Relaxed point defects in La2ZnNiO6 (P21/c)

Each is one defect in a periodic cell, named by the atoms that it adds and removes. Nearby atoms may have rearranged, and its site needn't be the most stable one. Unless it was free, the lattice is the bulk crystal's, which may come from another functional.

La in place of one O atom (La17Ni8O47Zn8, charge +4, atomic moments summing to 0.9 μB), loosely relaxed in r2SCAN:
80
Lattice="0 -10.8572 0 5.485 -5.4286 -7.6667 5.5494 -5.4286 7.6981" pbc="T T T"
O 5.325 -10.936 -5.682
La 5.876 -8.624 -5.568
O 5.074 -5.173 -5.642
La 5.362 -13.458 -5.508
O 6.851 -15.019 -4.116
O 6.745 -6.796 -4.065
O 6.861 -12.246 -4.005
O 7.058 -9.738 -3.935
Zn 2.815 -8.077 -3.885
Ni 5.478 -16.248 -3.804
Zn 2.715 -13.515 -3.796
Ni 5.601 -10.908 -3.804
O 4.227 -12.16 -3.707
O 4.382 -9.464 -3.668
O 4.21 -14.865 -3.515
O 4.106 -6.643 -3.45
La 3.053 -10.82 -2.152
O 5.863 -16.223 -1.989
O 5.782 -10.963 -1.978
La 8.265 -10.715 -1.974
La 8.279 -16.192 -1.854
O 7.892 -13.71 -1.859
La 5.55 -13.515 -1.872
La 5.535 -7.979 -1.872
O 7.999 -8.038 -1.859
La 2.815 -5.252 -1.895
O 2.299 -8.444 -1.822
O 2.427 -2.604 -1.804
O 9.442 -12.183 -0.61
O 9.67 -20.168 -0.272
O 4.18 -9.359 -0.324
O 9.494 -17.54 -0.191
O 9.698 -14.779 -0.22
O 4.199 -14.636 -0.214
O 3.998 -6.611 -0.232
Ni 8.275 -13.547 -0.062
O 3.8 -12.011 -0.07
La 0.651 -10.145 -0.147
Ni 2.816 -8.141 -0.058
Ni 8.274 -18.939 -0.018
Zn 5.533 -16.202 -0.015
Zn 5.487 -10.828 -0.011
Zn 0.057 -5.501 -0.021
Ni 2.724 -13.531 0.05
O 7.003 -9.455 0.132
O 6.852 -12.305 0.238
O 1.162 -7.317 0.186
O 6.897 -6.848 0.208
O 1.641 -4.261 0.231
O 7.057 -14.903 0.308
O 1.156 -1.518 0.394
Zn 10.167 -12.091 1.064
La 8.304 -16.298 1.837
O 8.833 -13.308 1.778
O 3.076 -8.263 1.803
O 8.503 -19.002 1.862
O 3.031 -13.633 1.895
La 5.541 -13.63 1.894
La 5.548 -8.086 1.902
La 2.885 -5.629 1.909
O 5.342 -10.708 2.001
La 7.961 -10.672 2.002
O 5.235 -5.382 1.959
La 2.945 -10.959 2.165
O 6.994 -14.941 3.435
O 6.909 -17.551 3.49
O 6.81 -12.151 3.645
O 6.831 -9.454 3.718
Ni 5.628 -16.232 3.773
Zn 2.799 -8.155 3.832
Zn 2.831 -13.57 3.872
Ni 5.545 -10.771 3.856
O 4.161 -12.041 3.955
O 4.253 -6.673 3.988
O 4.356 -14.869 4.068
O 4.212 -9.505 4.082
O 6.023 -16.294 5.567
La 5.494 -13.281 5.575
O 5.853 -10.826 5.704
La 5.53 -8.092 5.711

La in place of one O atom (La17Ni8O47Zn8, charge +6, atomic moments summing to 0.9 μB), loosely relaxed in r2SCAN:
80
Lattice="0 -10.8572 0 5.485 -5.4286 -7.6667 5.5494 -5.4286 7.6981" pbc="T T T"
O 5.372 -10.959 -5.683
La 5.867 -8.626 -5.59
O 5.104 -5.18 -5.63
La 5.376 -13.463 -5.461
O 6.877 -15.031 -4.101
O 6.737 -6.813 -4.061
O 6.878 -12.22 -3.943
O 7.015 -9.697 -3.889
Zn 2.821 -8.064 -3.91
Ni 5.484 -16.257 -3.798
Zn 2.724 -13.517 -3.802
Ni 5.589 -10.898 -3.796
O 4.236 -12.168 -3.705
O 4.343 -9.485 -3.704
O 4.224 -14.867 -3.516
O 4.119 -6.647 -3.463
La 3.021 -10.86 -2.171
O 5.855 -16.266 -1.975
O 5.73 -10.91 -1.961
La 8.25 -10.734 -1.954
La 2.788 -5.248 -1.951
La 8.286 -16.19 -1.871
O 7.901 -13.71 -1.853
La 5.543 -13.511 -1.854
La 5.564 -8.024 -1.927
O 8.013 -8.006 -1.857
O 2.378 -8.371 -1.827
O 2.434 -2.616 -1.81
O 9.48 -12.197 -0.605
O 9.633 -20.179 -0.258
O 9.517 -17.558 -0.181
O 9.677 -14.799 -0.198
O 4.174 -14.726 -0.242
O 4.005 -9.457 -0.222
O 3.997 -6.701 -0.239
Ni 8.282 -13.545 -0.067
O 3.9 -12.11 -0.089
La 0.623 -10.147 -0.131
Ni 2.85 -8.072 -0.061
Ni 8.263 -18.922 -0.016
Zn 5.548 -16.206 -0.02
Zn 5.485 -10.824 -0.006
Zn 0.062 -5.514 -0.023
Ni 2.73 -2.712 0.04
O 6.939 -9.404 0.11
O 1.171 -7.381 0.14
O 6.895 -12.259 0.216
O 6.907 -6.813 0.221
O 1.626 -4.274 0.216
O 7.04 -14.871 0.306
O 1.216 -1.509 0.38
Zn 10.146 -12.081 1.089
La 8.314 -16.269 1.842
O 8.822 -13.31 1.775
O 3.062 -8.15 1.785
O 8.491 -19.002 1.864
O 3.026 -13.674 1.886
La 5.552 -13.606 1.876
O 5.252 -5.387 1.945
O 5.356 -10.7 1.99
La 7.949 -10.647 1.984
La 5.57 -8.05 1.95
La 2.907 -5.544 1.996
La 2.947 -10.973 2.147
O 6.939 -17.521 3.525
O 6.971 -14.908 3.462
O 6.822 -12.132 3.653
O 6.833 -9.452 3.738
Ni 5.63 -16.225 3.773
Ni 5.542 -10.768 3.848
Zn 2.799 -8.148 3.841
Zn 2.825 -13.56 3.87
O 4.171 -12.054 3.926
O 4.308 -14.903 4.033
O 4.277 -6.688 3.99
O 4.201 -9.505 4.05
La 5.492 -13.314 5.525
O 6.003 -16.24 5.562
O 5.818 -10.832 5.7
La 5.538 -8.102 5.717

La in place of one Zn atom (La17Ni8O48Zn7, charge +1), loosely relaxed in r2SCAN:
80
Lattice="0 -10.8572 0 5.485 -5.4286 -7.6667 5.5494 -5.4286 7.6981" pbc="T T T"
O 5.183 -10.87 -5.676
La 5.508 -8.306 -5.658
La 5.518 -13.521 -5.64
O 4.982 -5.401 -5.503
O 6.835 -15.01 -4.109
O 6.883 -9.61 -4.054
O 6.745 -6.79 -4.111
O 6.811 -12.188 -4.027
Ni 5.51 -10.861 -3.828
Zn 2.744 -8.144 -3.834
Ni 5.463 -5.424 -3.765
Zn 2.743 -2.715 -3.834
O 4.17 -12.147 -3.611
O 4.25 -9.489 -3.623
O 4.206 -14.919 -3.461
O 4.113 -6.694 -3.466
O 5.893 -16.294 -1.954
O 5.779 -10.858 -1.984
La 2.929 -10.799 -1.953
La 8.179 -10.787 -2.011
La 8.267 -16.235 -1.881
La 5.476 -13.546 -1.883
O 7.859 -8.064 -1.851
La 5.472 -8.045 -1.891
La 2.769 -5.359 -1.879
O 7.873 -13.685 -1.84
O 2.404 -8.219 -1.826
O 2.387 -2.685 -1.817
O 9.553 -20.132 -0.388
O 9.348 -12.241 -0.351
O 4.164 -14.825 -0.276
O 3.992 -6.717 -0.277
O 9.498 -17.586 -0.241
O 9.684 -14.794 -0.226
O 4.014 -12.19 -0.205
O 4.214 -9.334 -0.212
Ni 8.231 -13.605 -0.001
Zn 5.518 -10.858 0.015
La 11.032 -10.861 0.032
Ni 2.805 -8.113 0.031
Ni 8.239 -8.107 -0.014
Zn 0.002 -5.43 -0.001
Zn 5.518 -5.43 0.016
Ni 2.797 -2.753 0.044
O 6.822 -12.383 0.242
O 7.022 -9.527 0.237
O 7.043 -15 0.308
O 1.351 -6.926 0.257
O 6.874 -6.891 0.307
O 1.539 -4.132 0.271
O 1.69 -9.479 0.377
O 1.483 -1.586 0.417
O 8.651 -19.033 1.847
La 8.267 -16.36 1.91
O 3.175 -13.651 1.881
La 5.563 -13.673 1.925
O 8.634 -13.499 1.856
La 5.558 -8.17 1.912
O 3.162 -8.033 1.87
La 2.771 -5.483 1.908
La 2.859 -10.928 2.041
O 5.259 -10.86 2.014
La 8.109 -10.92 1.979
O 5.143 -5.423 1.985
O 6.923 -15.023 3.496
O 6.831 -6.799 3.491
O 6.868 -9.572 3.64
O 6.788 -12.229 3.652
Ni 5.573 -16.293 3.795
Zn 2.776 -8.145 3.849
Zn 2.775 -2.715 3.849
Ni 5.527 -10.857 3.858
O 4.29 -14.928 4.141
O 4.154 -12.108 4.084
O 4.227 -9.529 4.057
O 4.201 -6.708 4.139
O 6.053 -16.316 5.535
La 5.528 -13.411 5.687
O 5.854 -10.849 5.707
La 5.52 -8.198 5.672

La in place of one Ni atom (La17Ni7O48Zn8, charge -1), relaxed in r2SCAN:
80
Lattice="0 -10.8572 0 5.485 -5.4286 -7.6667 5.5494 -5.4286 7.6981" pbc="T T T"
O 4.89 -5.282 -5.965
La 5.54 -13.575 -5.835
La 5.519 -8.331 -5.796
O 5.207 -10.881 -5.68
O 7.24 -14.984 -4.261
O 6.888 -7.088 -4.33
O 6.635 -12.338 -4.022
O 6.998 -9.77 -4.044
Ni 5.5 -10.859 -3.826
La 5.5 -5.428 -3.827
O 4.002 -11.948 -3.607
O 4.363 -9.382 -3.63
O 3.765 -6.736 -3.389
O 4.108 -14.63 -3.315
O 5.793 -10.838 -1.971
La 5.48 -13.389 -1.852
La 2.758 -10.8 -1.889
La 8.259 -10.743 -1.911
La 2.655 -5.303 -1.859
La 8.415 -16.201 -1.836
O 7.904 -13.692 -1.816
O 2.323 -8.365 -1.791
La 5.461 -8.141 -1.82
O 7.873 -8.059 -1.822
O 2.285 -2.573 -1.787
O 6.109 -16.437 -1.687
O 9.614 -20.216 -0.434
O 9.486 -12.206 -0.363
O 4.007 -6.784 -0.351
O 4.128 -14.834 -0.323
O 9.56 -17.645 -0.161
O 9.678 -14.811 -0.167
O 4.016 -12.195 -0.212
O 4.131 -9.411 -0.171
Ni 8.274 -13.573 0.023
Zn 5.515 -10.854 0.015
Ni 2.758 -8.144 0.008
Ni 8.275 -8.144 0.023
Zn 0 -5.433 0
Ni 2.757 -2.715 0.008
Zn 5.534 -5.448 0.097
O 6.871 -12.334 0.213
O 6.992 -9.501 0.207
O 1.385 -6.876 0.185
O 1.498 -4.094 0.228
O 1.385 -1.455 0.342
O 7.062 -14.939 0.41
O 1.508 -9.503 0.367
O 6.936 -6.93 0.48
O 3.23 -13.713 1.804
O 3.192 -7.922 1.806
O 8.679 -19.086 1.869
La 5.584 -13.679 1.93
O 8.644 -13.454 1.863
La 2.861 -10.987 1.875
La 8.133 -10.943 1.882
La 2.757 -5.486 1.906
La 8.291 -16.402 1.955
O 5.279 -10.847 1.999
La 5.541 -8.233 1.964
O 5.15 -5.405 2.016
O 6.983 -15.125 3.573
O 6.637 -12.345 3.643
O 6.715 -6.865 3.59
O 6.996 -9.708 3.652
Zn 2.836 -8.081 3.84
Zn 2.836 -2.775 3.837
Zn 8.228 -13.635 3.874
Ni 5.533 -10.858 3.856
Zn 8.229 -8.084 3.877
Ni 5.532 -5.43 3.857
O 4.35 -14.851 4.123
O 4.07 -12.009 4.061
O 4.429 -9.371 4.071
O 4.082 -6.592 4.141
O 5.915 -16.312 5.697
La 5.524 -13.486 5.748
O 5.786 -10.871 5.714
La 5.48 -8.039 5.785
Zn 5.532 -5.412 7.616

Zn in place of one O atom (La16Ni8O47Zn9, charge +2), loosely relaxed in r2SCAN:
80
Lattice="0 -10.8572 0 5.485 -5.4286 -7.6667 5.5494 -5.4286 7.6981" pbc="T T T"
La 5.475 -13.69 -5.699
O 5.022 -10.895 -5.666
La 5.472 -8.202 -5.699
O 5.195 -5.471 -5.713
O 6.96 -15.084 -4.1
O 6.739 -12.227 -4.112
O 6.803 -9.573 -4.073
O 6.805 -6.805 -4.094
Ni 5.566 -16.303 -3.892
O 4.372 -14.824 -3.766
Ni 5.464 -10.866 -3.829
Zn 2.719 -8.147 -3.791
Zn 8.249 -8.138 -3.816
O 4.178 -6.719 -3.691
O 4.109 -12.103 -3.509
O 4.19 -9.495 -3.53
La 3.052 -5.149 -2.252
O 5.781 -16.309 -2.032
La 8.217 -16.215 -1.96
O 5.86 -10.887 -1.998
O 7.907 -13.51 -1.859
La 5.534 -13.43 -1.904
La 2.778 -10.784 -1.888
La 5.48 -8.132 -1.905
La 8.27 -10.826 -1.837
O 2.298 -8.21 -1.773
O 7.899 -8.218 -1.839
O 2.457 -2.761 -1.849
O 9.646 -14.698 -0.363
O 9.457 -17.618 -0.328
O 4.252 -14.75 -0.298
O 3.752 -6.627 -0.29
Zn 1.669 -6.316 -0.288
O 9.666 -20.219 -0.2
O 3.936 -12.171 -0.171
O 9.468 -12.145 -0.187
O 4.226 -9.449 -0.237
Ni 8.248 -13.563 -0.009
Zn 5.522 -10.864 0.025
Ni 8.244 -8.147 0.007
Zn 5.463 -5.451 -0.013
Ni 2.783 -2.795 0.01
Zn 0.017 -0.019 -0.001
Zn 10.685 -16.175 0.103
Ni 2.74 -8.205 0.061
O 7.048 -14.996 0.187
O 6.77 -6.964 0.234
O 6.837 -12.351 0.263
O 7.066 -9.568 0.286
O 1.606 -4.403 0.304
O 1.311 -1.632 0.256
O 1.483 -9.521 0.384
O 8.593 -18.922 1.847
O 8.584 -13.633 1.845
O 3.134 -13.643 1.86
La 5.577 -13.631 1.912
La 2.759 -10.977 1.893
La 8.283 -10.959 1.863
O 3.143 -8.051 1.876
La 8.125 -16.338 1.961
La 5.568 -8.263 1.97
O 5.276 -5.419 2.011
O 5.209 -10.814 2.071
La 2.9 -5.424 2.198
O 6.847 -12.232 3.532
O 6.855 -15.004 3.641
O 6.989 -9.63 3.646
O 6.787 -6.796 3.646
Zn 8.299 -18.928 3.822
Zn 2.803 -8.172 3.836
Ni 5.599 -10.899 3.899
Ni 5.536 -5.444 3.874
O 4.203 -12.142 4.111
O 4.171 -6.7 4.117
O 4.192 -4.135 4.07
O 4.346 -9.524 4.214
O 5.867 -16.293 5.727
La 5.428 -13.616 5.685
La 5.551 -8.031 5.759
O 6.085 -11.063 5.855

Zn in place of one O atom (La16Ni8O47Zn9, charge +4), loosely relaxed in r2SCAN:
80
Lattice="0 -10.8572 0 5.485 -5.4286 -7.6667 5.5494 -5.4286 7.6981" pbc="T T T"
O 5.247 -10.858 -5.677
La 5.458 -13.534 -5.629
La 5.439 -8.303 -5.578
O 4.944 -5.303 -5.446
O 6.931 -12.133 -4.05
O 6.784 -15.009 -3.993
O 6.889 -9.572 -4.013
O 6.68 -6.807 -4.019
Zn 8.225 -8.119 -3.858
Ni 5.579 -10.878 -3.835
Zn 2.686 -8.199 -3.756
Zn 2.755 -2.752 -3.837
O 4.331 -12.274 -3.691
Ni 5.416 -5.449 -3.697
O 4.257 -9.533 -3.647
O 4.054 -6.769 -3.381
O 4.151 -4.115 -3.367
La 3.074 -11.051 -2.086
O 5.835 -10.89 -1.992
La 8.308 -10.838 -1.985
O 5.863 -16.313 -1.878
La 5.567 -13.614 -1.852
La 5.614 -8.146 -1.903
La 2.701 -5.35 -1.882
La 8.283 -16.156 -1.839
O 7.951 -13.648 -1.821
O 8.14 -8.221 -1.827
O 2.425 -2.637 -1.826
O 2.163 -8.502 -1.673
Zn 1.058 -9.791 -0.73
O 9.473 -12.257 -0.378
O 4.076 -6.824 -0.324
O 9.523 -17.567 -0.175
O 4.183 -12.316 -0.243
O 4.121 -9.448 -0.244
O 3.959 -4.032 -0.153
O 10.233 -20.162 -0.13
O 9.61 -14.836 -0.144
Ni 8.366 -19.014 0.036
Ni 8.256 -13.573 0.038
Ni 2.783 -13.502 0.004
Zn 5.569 -10.851 0.008
Ni 2.857 -8.11 0.023
Zn 5.526 -5.461 0.025
Zn 0.032 -5.392 0.028
O 1.581 -11.502 0.172
O 7.188 -9.592 0.185
O 6.951 -6.997 0.204
O 1.34 -3.811 0.245
O 6.977 -14.936 0.276
O 6.884 -12.33 0.273
O 1.465 -6.884 0.278
Zn 10.703 -11.206 0.475
O 3.047 -13.454 1.835
O 3.079 -8.236 1.822
O 8.617 -19.023 1.877
La 8.292 -16.311 1.872
La 5.542 -13.629 1.895
O 8.601 -13.469 1.888
O 5.181 -5.508 1.924
La 2.757 -5.4 1.921
La 8.086 -10.934 2.049
O 5.307 -10.795 2.011
La 5.579 -8.158 1.978
La 2.863 -10.871 2.094
O 6.919 -17.61 3.52
O 6.908 -15.01 3.458
O 6.742 -12.221 3.73
O 6.859 -9.558 3.707
Ni 5.599 -16.288 3.781
Zn 2.781 -8.124 3.844
Ni 5.503 -10.805 3.865
O 4.272 -14.935 3.99
O 4.041 -12.001 3.987
O 4.248 -6.721 4.035
O 4.234 -9.46 4.052
O 5.97 -16.393 5.575
La 5.254 -13.249 5.575
O 5.763 -10.809 5.733
La 5.507 -8.109 5.744

Zn in place of one O atom (La16Ni8O47Zn9, charge +3, atomic moments summing to 0.9 μB), loosely relaxed in r2SCAN:
80
Lattice="0 -10.8572 0 5.485 -5.4286 -7.6667 5.5494 -5.4286 7.6981" pbc="T T T"
O 5.219 -10.844 -5.669
La 5.46 -13.527 -5.637
La 5.448 -8.314 -5.574
O 4.925 -5.292 -5.464
O 6.921 -12.139 -4.074
O 6.69 -6.797 -4.059
O 6.779 -15.004 -4.028
O 6.901 -9.583 -4.03
Zn 8.222 -8.118 -3.86
Ni 5.58 -10.877 -3.833
Zn 2.69 -8.2 -3.751
Zn 2.759 -2.756 -3.833
O 4.325 -12.268 -3.68
Ni 5.431 -5.441 -3.714
O 4.267 -9.524 -3.623
O 4.067 -6.77 -3.384
O 4.156 -4.118 -3.361
La 3.067 -11.04 -2.073
O 5.856 -10.905 -1.995
La 8.312 -10.817 -1.987
O 5.903 -16.298 -1.915
La 5.557 -13.616 -1.853
La 5.579 -8.113 -1.869
La 2.734 -5.377 -1.857
La 8.285 -16.16 -1.848
O 7.935 -13.648 -1.826
O 8.118 -8.201 -1.832
O 2.429 -2.636 -1.822
O 2.135 -8.496 -1.696
Zn 1.052 -9.781 -0.7
O 9.47 -12.263 -0.393
O 4.12 -9.465 -0.267
O 4.085 -6.766 -0.312
O 10.176 -20.174 -0.164
O 9.519 -17.563 -0.181
O 9.613 -14.835 -0.161
O 4.182 -12.318 -0.237
O 3.97 -4.037 -0.148
Ni 8.368 -19.013 0.032
Ni 8.253 -13.576 0.033
Ni 2.786 -13.502 0.01
Zn 5.566 -10.848 0.003
Ni 2.816 -8.148 0.035
Zn 5.522 -5.458 0.017
Zn 0.033 -5.396 0.031
O 1.576 -11.521 0.184
O 7.185 -9.59 0.189
O 6.95 -6.992 0.212
O 6.979 -14.939 0.279
O 6.883 -12.331 0.283
O 1.418 -6.912 0.312
O 1.343 -3.822 0.256
Zn 10.698 -11.216 0.466
O 3.062 -13.46 1.84
O 8.622 -19.018 1.876
La 8.279 -16.322 1.875
La 5.537 -13.636 1.898
O 8.61 -13.473 1.884
O 3.089 -8.27 1.854
La 2.774 -5.428 1.899
La 8.084 -10.925 2.045
O 5.307 -10.782 2.013
La 5.556 -8.151 1.963
O 5.197 -5.49 1.95
La 2.871 -10.861 2.087
O 6.913 -17.617 3.523
O 6.915 -15.012 3.459
O 6.744 -12.224 3.712
O 6.861 -9.553 3.697
Ni 5.601 -16.287 3.795
Zn 2.78 -8.126 3.844
Ni 5.511 -10.803 3.867
O 4.281 -14.926 4.01
O 4.049 -11.999 3.986
O 4.244 -6.714 4.048
O 4.246 -9.46 4.078
O 5.989 -16.4 5.594
La 5.263 -13.246 5.576
O 5.791 -10.817 5.733
La 5.525 -8.107 5.74

Zn in place of one O atom (La16Ni8O47Zn9, charge +5, atomic moments summing to 0.9 μB), loosely relaxed in r2SCAN:
80
Lattice="0 -10.8572 0 5.485 -5.4286 -7.6667 5.5494 -5.4286 7.6981" pbc="T T T"
O 5.265 -10.854 -5.678
La 5.462 -13.533 -5.637
La 5.435 -8.307 -5.58
O 4.953 -5.293 -5.437
O 6.948 -12.122 -4.054
O 6.781 -15.012 -3.974
O 6.88 -9.56 -3.991
O 6.678 -6.808 -4.014
Zn 8.229 -8.118 -3.854
Ni 5.582 -10.88 -3.834
Zn 2.692 -8.194 -3.759
Zn 2.759 -2.748 -3.842
O 4.338 -12.277 -3.699
O 4.253 -9.539 -3.65
Ni 5.413 -5.45 -3.689
O 4.043 -6.771 -3.368
O 4.152 -4.112 -3.365
La 3.085 -11.056 -2.08
O 5.827 -10.902 -1.99
La 8.314 -10.842 -1.981
O 5.864 -16.323 -1.873
La 5.644 -8.148 -1.909
La 2.687 -5.322 -1.883
La 8.288 -16.158 -1.83
La 5.572 -13.612 -1.848
O 7.967 -13.647 -1.827
O 8.16 -8.216 -1.827
O 2.427 -2.635 -1.834
O 2.164 -8.548 -1.631
Zn 1.036 -9.829 -0.733
O 9.472 -12.263 -0.371
O 4.097 -6.804 -0.296
O 9.538 -17.574 -0.16
O 4.179 -12.308 -0.23
O 4.167 -9.406 -0.235
O 3.95 -4.021 -0.156
O 10.231 -20.172 -0.126
O 9.602 -14.84 -0.131
Ni 8.372 -19.016 0.039
Zn 5.535 -16.3 0.022
Ni 8.253 -13.572 0.039
Ni 2.773 -13.492 0
Zn 5.574 -10.85 0.008
Ni 2.886 -8.077 0.011
Zn 0.03 -5.387 0.027
O 1.576 -11.526 0.164
O 7.19 -9.591 0.177
O 6.962 -6.995 0.206
O 1.496 -6.846 0.243
O 1.327 -3.799 0.225
O 6.97 -14.93 0.274
O 6.885 -12.329 0.264
Zn 10.699 -11.223 0.494
O 3.032 -13.475 1.837
O 2.976 -8.308 1.795
O 8.611 -19.037 1.879
La 8.297 -16.311 1.868
La 5.541 -13.613 1.895
O 8.587 -13.469 1.893
O 5.189 -5.497 1.909
La 2.754 -5.35 1.926
La 8.09 -10.929 2.047
O 5.311 -10.805 2.008
La 5.591 -8.165 1.973
La 2.848 -10.899 2.095
O 6.923 -17.606 3.513
O 6.908 -15.003 3.486
O 6.745 -12.218 3.748
O 6.854 -9.554 3.706
Ni 5.599 -16.29 3.776
Zn 2.775 -8.128 3.841
Ni 5.5 -10.805 3.86
O 4.268 -14.943 3.981
O 4.043 -12.004 3.984
O 4.229 -9.458 4.027
O 4.247 -6.731 3.987
O 5.941 -16.417 5.566
La 5.252 -13.248 5.581
O 5.739 -10.798 5.729
La 5.5 -8.11 5.745

Zn in place of one La atom (La15Ni8O48Zn9, charge -1), loosely relaxed in r2SCAN:
80
Lattice="0 -10.8572 0 5.485 -5.4286 -7.6667 5.5494 -5.4286 7.6981" pbc="T T T"
La 5.543 -8.234 -5.763
La 5.488 -13.647 -5.722
O 5.151 -10.825 -5.7
O 5.12 -5.472 -5.655
O 6.961 -15.11 -4.112
O 6.735 -12.248 -4.1
O 6.927 -9.651 -4.113
O 6.632 -6.875 -3.999
Ni 5.469 -16.246 -3.799
Ni 5.506 -10.842 -3.844
Zn 8.254 -8.141 -3.799
Zn 2.747 -2.802 -3.769
O 4.416 -14.724 -3.703
O 4.078 -12.035 -3.609
O 4.296 -9.399 -3.573
O 3.937 -6.484 -3.438
O 5.878 -16.213 -1.976
O 5.846 -10.877 -1.987
Zn 2.612 -6.025 -1.957
La 8.264 -16.183 -1.88
La 5.401 -13.512 -1.882
La 2.791 -10.786 -1.917
La 8.267 -10.832 -1.908
La 5.471 -7.999 -1.921
O 7.85 -13.583 -1.828
O 2.347 -8.201 -1.847
O 7.896 -8.21 -1.829
O 2.477 -2.539 -1.814
O 3.805 -6.611 -0.393
O 9.499 -17.596 -0.273
O 9.701 -14.824 -0.305
O 9.531 -12.2 -0.281
O 4.2 -9.282 -0.26
O 9.663 -20.239 -0.233
O 3.978 -12.092 -0.197
O 4.255 -14.655 -0.081
Zn 0.07 -5.428 -0.081
Ni 8.285 -13.582 0.002
Ni 2.768 -13.526 0.029
Zn 11.026 -10.857 0.037
Zn 5.523 -10.829 0.023
Ni 2.73 -8.127 0.008
Ni 8.255 -8.147 0.01
Zn 5.422 -5.406 -0.028
O 6.818 -6.927 0.231
O 7.058 -14.986 0.289
O 6.891 -12.346 0.305
O 1.558 -9.566 0.304
O 7.043 -9.548 0.31
O 1.289 -6.976 0.313
O 1.5 -4.031 0.314
O 1.348 -1.459 0.277
O 8.687 -13.57 1.847
O 3.155 -8.069 1.845
La 2.72 -5.489 1.846
O 8.598 -18.938 1.858
La 8.269 -16.388 1.92
La 5.525 -13.673 1.923
O 3.082 -13.482 1.898
La 2.734 -10.959 1.929
La 8.261 -10.941 1.966
O 5.125 -10.835 2.038
La 5.574 -8.208 1.961
O 5.157 -5.5 1.997
O 6.765 -12.285 3.486
O 6.905 -9.601 3.484
O 6.931 -15.079 3.551
O 6.798 -6.831 3.621
Zn 8.281 -13.578 3.82
Ni 5.598 -10.874 3.867
Zn 2.793 -8.149 3.854
Ni 5.538 -5.455 3.853
O 4.282 -14.928 4.095
O 4.177 -12.095 4.219
O 4.349 -9.489 4.221
O 4.172 -6.702 4.174
O 5.913 -16.26 5.701
O 6.237 -10.95 5.67
La 5.476 -13.535 5.774
La 5.632 -8.089 5.794

Zn in place of one Ni atom (La16Ni7O48Zn9, charge -2), loosely relaxed in r2SCAN:
80
Lattice="0 -10.8572 0 5.485 -5.4286 -7.6667 5.5494 -5.4286 7.6981" pbc="T T T"
O 5.09 -5.394 -5.807
La 5.54 -13.682 -5.704
O 5.153 -10.819 -5.674
La 5.532 -8.196 -5.702
O 7.007 -14.983 -4.116
O 6.727 -12.26 -4.076
O 6.916 -9.653 -4.067
O 6.825 -6.916 -4.135
Ni 5.501 -10.858 -3.825
Zn 5.501 -5.429 -3.826
O 4.083 -12.06 -3.582
O 4.272 -9.457 -3.577
O 4.178 -14.799 -3.517
O 3.997 -6.734 -3.536
O 5.847 -10.894 -1.976
La 2.808 -5.338 -1.958
La 8.251 -16.212 -1.89
La 5.477 -13.52 -1.948
La 2.801 -10.786 -1.895
La 8.258 -10.783 -1.9
La 5.459 -8.03 -1.946
O 5.911 -16.323 -1.845
O 7.897 -13.622 -1.815
O 2.325 -8.239 -1.812
O 7.879 -8.127 -1.812
O 2.338 -2.666 -1.816
O 9.644 -20.235 -0.32
O 4.129 -14.817 -0.305
O 4.019 -12.2 -0.261
O 9.512 -12.199 -0.297
O 4.167 -9.365 -0.272
O 3.977 -6.752 -0.313
O 9.514 -17.607 -0.243
O 9.656 -14.822 -0.237
Ni 8.276 -18.999 0.023
Ni 8.275 -13.571 0.024
Zn 5.515 -10.854 0.017
Ni 2.759 -8.143 0.008
Zn 0.002 -5.43 0
Zn 5.514 -5.436 0.049
Ni 2.759 -2.714 0.008
O 7.041 -14.944 0.346
O 6.898 -12.317 0.283
O 1.539 -9.531 0.333
O 7.039 -9.536 0.288
O 1.352 -6.918 0.288
O 1.499 -4.086 0.274
O 1.388 -1.471 0.322
O 6.905 -6.911 0.368
O 3.182 -13.62 1.832
O 3.192 -8.045 1.827
O 8.672 -19.019 1.859
La 8.293 -16.364 1.937
La 5.57 -13.63 1.915
O 8.659 -13.524 1.862
La 8.295 -10.935 1.944
La 5.57 -8.241 1.94
La 2.711 -5.496 1.919
La 2.714 -10.947 1.97
O 5.144 -10.85 2.01
O 5.135 -5.406 2.011
O 6.939 -15.067 3.564
O 6.718 -12.279 3.594
O 6.939 -9.654 3.573
O 6.769 -6.828 3.572
Zn 2.796 -13.589 3.847
Zn 2.804 -8.127 3.837
Zn 8.262 -13.588 3.877
Ni 5.533 -10.857 3.856
Zn 8.271 -8.127 3.866
Ni 5.534 -5.43 3.858
O 4.301 -14.884 4.139
O 4.127 -12.061 4.142
O 4.346 -9.437 4.125
O 4.128 -6.648 4.148
O 5.933 -16.306 5.703
O 5.922 -10.863 5.703
La 5.497 -13.478 5.78
La 5.501 -8.075 5.792
Zn 5.555 -16.278 7.664
